Relaxed structures: Fm-3m Pb(111) on Fm-3m Rh(111)

4 cells of Pb(111) on 7 of Rh(111), with [01-1] along [2-31]; the film is strained by +1.1% and +1.1% in the plane and −1.2% along its normal. The learned potential PET-MAD placed the film on the substrate, for up to three pairs of terminations. DFT then relaxed up to 6 Å on each side of the interface, with the rest of the substrate held and the rest of the film rigid, and the same atoms of each slab alone.

The interface (Pb20Rh42), relaxed in r2SCAN+rVV10:
62
Lattice="-1.3416 6.971 0 -5.3662 -4.6473 0 0 0 38.4" pbc="T T F"
Rh -5.364 -1.55 6.931
Rh -2.681 -1.55 6.931
Rh -4.022 0.774 6.931
Rh -1.339 0.774 6.931
Rh -5.364 3.098 6.931
Rh -2.681 3.098 6.931
Rh -1.339 5.421 6.931
Rh -5.365 -3.1 9.07
Rh -4.024 -0.777 9.07
Rh -1.341 -0.777 9.07
Rh -5.365 1.547 9.07
Rh -2.682 1.547 9.07
Rh -4.024 3.87 9.07
Rh -1.341 3.87 9.07
Rh -5.36 -4.643 11.233
Rh -4.019 -2.319 11.233
Rh -5.36 0.005 11.233
Rh -2.677 0.005 11.233
Rh -4.019 2.328 11.233
Rh -1.336 2.328 11.233
Rh -2.677 4.652 11.233
Rh -5.357 -1.543 13.433
Rh -2.668 -1.538 13.437
Rh -4.013 0.778 13.422
Rh -1.33 0.777 13.432
Rh -5.352 3.104 13.432
Rh -2.677 3.103 13.439
Rh -1.328 5.421 13.438
Rh -5.356 -3.096 15.576
Rh -4.012 -0.761 15.602
Rh -1.325 -0.783 15.619
Rh -5.35 1.542 15.601
Rh -2.685 1.548 15.602
Rh -4.011 3.885 15.62
Rh -1.345 3.874 15.62
Rh -4.041 -2.305 17.733
Rh -6.665 2.344 17.735
Rh -1.329 2.291 17.73
Rh -5.357 0 17.811
Rh -2.664 -0.002 17.813
Rh -4.012 2.33 17.809
Rh -2.67 4.647 17.927
Pb -4.006 0.774 20.143
Pb -0.952 -0.392 20.163
Pb -1.167 3.346 20.16
Pb -4.548 3.993 20.165
Pb -4.671 -1.187 23.199
Pb -2.003 1.191 23.205
Pb -5.388 2.301 23.2
Pb -2.682 4.635 23.183
Pb -5.362 -3.091 25.974
Pb -2.679 -0.767 25.974
Pb -6.032 0.395 25.974
Pb -3.349 2.718 25.974
Pb -3.348 -2.705 28.867
Pb -0.665 -0.382 28.867
Pb -4.019 0.78 28.867
Pb -1.336 3.104 28.867
Pb -4.684 -1.151 31.584
Pb -2.001 1.173 31.584
Pb -5.355 2.335 31.584
Pb -2.672 4.658 31.584

The strained slab of Fm-3m Pb(111) alone (Pb20), relaxed in r2SCAN+rVV10:
20
Lattice="-1.3416 6.971 0 -5.3662 -4.6473 0 0 0 25.6" pbc="T T F"
Pb -3.313 -2.653 7.369
Pb -0.628 -0.331 7.369
Pb -3.984 0.832 7.369
Pb -1.302 3.156 7.369
Pb -4.653 -1.1 9.962
Pb -1.97 1.224 9.962
Pb -5.324 2.388 9.963
Pb -2.641 4.71 9.963
Pb -5.353 -3.115 12.786
Pb -2.67 -0.792 12.786
Pb -6.024 0.37 12.786
Pb -3.341 2.694 12.786
Pb -3.34 -2.73 15.679
Pb -0.656 -0.406 15.679
Pb -4.01 0.756 15.679
Pb -1.327 3.079 15.679
Pb -4.676 -1.175 18.397
Pb -1.993 1.148 18.397
Pb -5.346 2.31 18.397
Pb -2.663 4.634 18.397
